Relaxed structures from a DFT study of interstitial Cu at the coherent twin boundary on (111) in InP (F-43m); a rotation twin

They can include metastable forms, forms that only their symmetry keeps from distorting, and reference structures, such as a clean host or a free molecule. Many lattices were held, and may come from another functional. Learned potentials proposed many of the starting structures, and made any amorphous part.

A periodic cell with the fault and a point defect at one site (1 Cu, 120 In and 120 P atoms, charge +1), relaxed in r2SCAN:
241
Lattice="12.6145 -7.283 0 0 14.566 0 0 0 34.3467" pbc="T T T"
P 6.306 -3.635 2.558
P 10.514 -3.633 2.564
P 0.001 0.01 2.568
P 4.204 0.009 2.567
P 8.408 0.009 2.558
P 10.514 3.648 2.557
P 2.102 3.65 2.566
P 6.306 3.65 2.564
P -0.001 7.294 2.559
P 4.205 7.294 2.559
P 8.411 7.292 2.557
P 2.102 10.94 2.57
In 8.408 -4.846 3.406
In 2.102 -1.199 3.426
In 6.308 -1.208 3.407
In 10.51 -1.202 3.407
In 0.001 2.437 3.416
In 4.204 2.437 3.415
In 8.411 2.437 3.406
In 2.102 6.082 3.406
In 6.309 6.081 3.407
In 10.511 6.075 3.407
In 0.001 9.721 3.412
In 4.204 9.72 3.412
P 8.405 -4.843 5.985
P 12.606 -4.839 6.005
P 2.101 -1.195 6.017
P 6.307 -1.212 5.986
P 10.505 -1.197 5.986
P 4.212 2.445 6.004
P 8.412 2.44 5.985
P 2.101 6.086 5.985
P 6.313 6.086 5.986
P 10.511 6.072 5.986
P 0.002 9.722 5.992
P 4.201 9.722 5.992
In 8.411 -2.419 6.846
In 12.61 -2.401 6.833
In 2.102 1.243 6.834
In 6.319 1.213 6.83
In 10.513 1.229 6.846
In 4.208 4.883 6.832
In 8.407 4.864 6.846
In 6.305 8.512 6.846
In 10.499 8.497 6.83
In 4.208 -2.42 6.851
In 12.61 4.863 6.852
In 2.102 8.509 6.853
P 8.412 -2.426 9.433
P 12.605 -2.391 9.421
P 6.352 1.183 9.418
P 10.516 1.226 9.431
P 12.609 4.849 9.436
P 4.213 4.893 9.42
P 8.406 4.858 9.433
P 2.101 8.493 9.44
P 6.302 8.51 9.432
P 10.466 8.467 9.419
P 4.209 12.132 9.436
P 2.102 1.217 9.485
In 12.502 -4.811 10.211
In 4.317 2.472 10.209
In 8.394 -4.846 10.296
In 6.306 -1.235 10.305
In 10.497 -1.193 10.29
In 8.424 2.437 10.296
In 10.511 6.048 10.305
In 2.102 6.069 10.302
In 6.321 6.091 10.29
In 0.003 9.706 10.3
In 4.199 9.706 10.3
In 2.102 13.315 10.294
Cu 2.104 1.905 11.765
P 8.425 -4.861 12.87
P 6.317 -1.222 12.875
P 10.521 -1.202 12.864
P 0.038 2.407 12.854
P 4.168 2.406 12.853
P 8.393 2.422 12.869
P 12.607 2.438 12.874
P 2.102 6.108 12.875
P 6.297 6.081 12.864
P 10.501 6.061 12.875
P 4.211 9.721 12.874
P 2.102 13.349 12.875
In 6.319 -3.647 13.744
In 10.506 -3.617 13.732
In 8.411 -0.003 13.744
In 12.607 0.022 13.749
In 10.499 3.636 13.744
In 6.313 3.666 13.733
In 4.211 7.305 13.749
In 8.407 7.28 13.744
In 2.101 10.916 13.746
In 4.219 -0.032 13.757
In 2.103 3.745 13.835
In 12.599 7.252 13.757
P 10.523 -3.653 16.3
P 4.207 -0.009 16.319
P 8.413 -0.007 16.311
P 6.294 3.63 16.301
P 10.506 3.635 16.312
P -0.001 7.283 16.317
P 4.204 7.283 16.317
P 8.404 7.276 16.311
P 12.61 7.273 16.32
P 2.101 10.92 16.315
P 6.311 10.918 16.312
P 2.101 3.634 16.368
In 8.415 -2.436 17.17
In 12.602 -2.42 17.192
In 2.101 1.187 17.187
In 6.311 1.204 17.177
In 10.509 1.211 17.182
In 8.403 4.847 17.17
In 12.61 4.842 17.18
In 4.215 4.863 17.193
In 2.102 8.495 17.183
In 6.307 8.494 17.182
In 10.506 8.488 17.177
In 4.207 12.126 17.18
P 8.413 -2.433 19.74
P 6.308 1.211 19.745
P 10.511 1.211 19.749
P 8.404 4.85 19.74
P 12.613 4.851 19.748
P 6.307 8.494 19.75
P 10.51 8.493 19.745
P 4.206 12.134 19.748
P 12.612 -2.43 19.756
P 2.101 1.208 19.752
P 4.207 4.853 19.757
P 2.102 8.494 19.75
In 12.612 -4.861 20.61
In 6.31 -1.219 20.604
In 10.508 -1.215 20.613
In 4.206 2.422 20.61
In 8.409 2.425 20.609
In 12.613 2.424 20.611
In 2.102 6.068 20.612
In 6.309 6.068 20.613
In 10.508 6.064 20.604
In 4.205 9.707 20.611
In 8.409 9.708 20.609
In 2.102 13.344 20.611
P 8.411 -4.857 23.178
P 6.309 -1.217 23.174
P 10.512 -1.216 23.181
P 0 2.425 23.178
P 4.206 2.424 23.178
P 8.41 2.426 23.178
P 2.103 6.067 23.18
P 6.309 6.067 23.181
P 10.511 6.066 23.174
P 0 9.708 23.18
P 4.206 9.708 23.18
P 2.103 13.349 23.179
In 6.308 -3.643 24.041
In 10.513 -3.644 24.042
In 4.207 -0.004 24.04
In 8.409 -0.002 24.042
In 2.103 3.638 24.042
In 6.308 3.639 24.042
In 10.512 3.64 24.041
In 0 7.281 24.043
In 4.205 7.281 24.043
In 8.411 7.281 24.042
In 2.103 10.921 24.043
In -0.001 14.562 24.04
P 6.31 -3.642 26.619
P 10.515 -3.642 26.619
P 0.001 -0.001 26.618
P 4.208 -0.001 26.618
P 8.411 -0.001 26.62
P 2.105 3.641 26.62
P 6.309 3.641 26.619
P 10.514 3.641 26.619
P 0.002 7.283 26.62
P 4.207 7.283 26.621
P 8.412 7.282 26.62
P 2.105 10.924 26.62
In 8.412 -4.855 27.474
In 2.104 -1.214 27.473
In 6.31 -1.214 27.475
In 10.514 -1.214 27.474
In 0.003 2.427 27.474
In 4.207 2.427 27.474
In 8.411 2.428 27.474
In 2.104 6.069 27.475
In 6.31 6.069 27.474
In 10.514 6.069 27.475
In 0.002 9.711 27.474
In 4.207 9.711 27.474
P 8.412 -4.853 30.047
P 2.104 -1.211 30.047
P 6.31 -1.212 30.049
P 10.515 -1.212 30.047
P 0.003 2.43 30.047
P 4.207 2.43 30.047
P 8.411 2.43 30.047
P 2.105 6.073 30.049
P 6.309 6.07 30.047
P 10.515 6.071 30.049
P 0.002 9.713 30.048
P 4.207 9.714 30.048
In 10.515 -6.066 30.901
In 4.206 -2.424 30.901
In 8.413 -2.426 30.901
In 2.105 1.217 30.902
In 6.309 1.216 30.901
In 10.514 1.216 30.899
In 0.003 4.857 30.901
In 4.206 4.858 30.901
In 8.412 4.857 30.901
In 2.105 8.501 30.902
In 6.31 8.499 30.899
In 0.003 12.141 30.902
P 10.515 -6.064 33.478
P 4.206 -2.421 33.479
P 8.412 -2.424 33.478
P 2.104 1.219 33.479
P 6.307 1.219 33.479
P 10.513 1.218 33.475
P 0.002 4.861 33.479
P 4.205 4.861 33.478
P 8.41 4.859 33.478
P 2.104 8.506 33.48
P 6.309 8.502 33.475
P 0.002 12.145 33.479
In 6.308 -3.637 34.326
In 10.515 -3.636 34.331
In 0.002 0.006 34.333
In 4.205 0.006 34.333
In 8.41 0.005 34.326
In 2.104 3.647 34.331
In 6.307 3.646 34.331
In 10.514 3.646 34.326
In 0.001 7.29 34.327
In 4.206 7.29 34.327
In 8.412 7.288 34.326
In 2.104 10.934 34.335
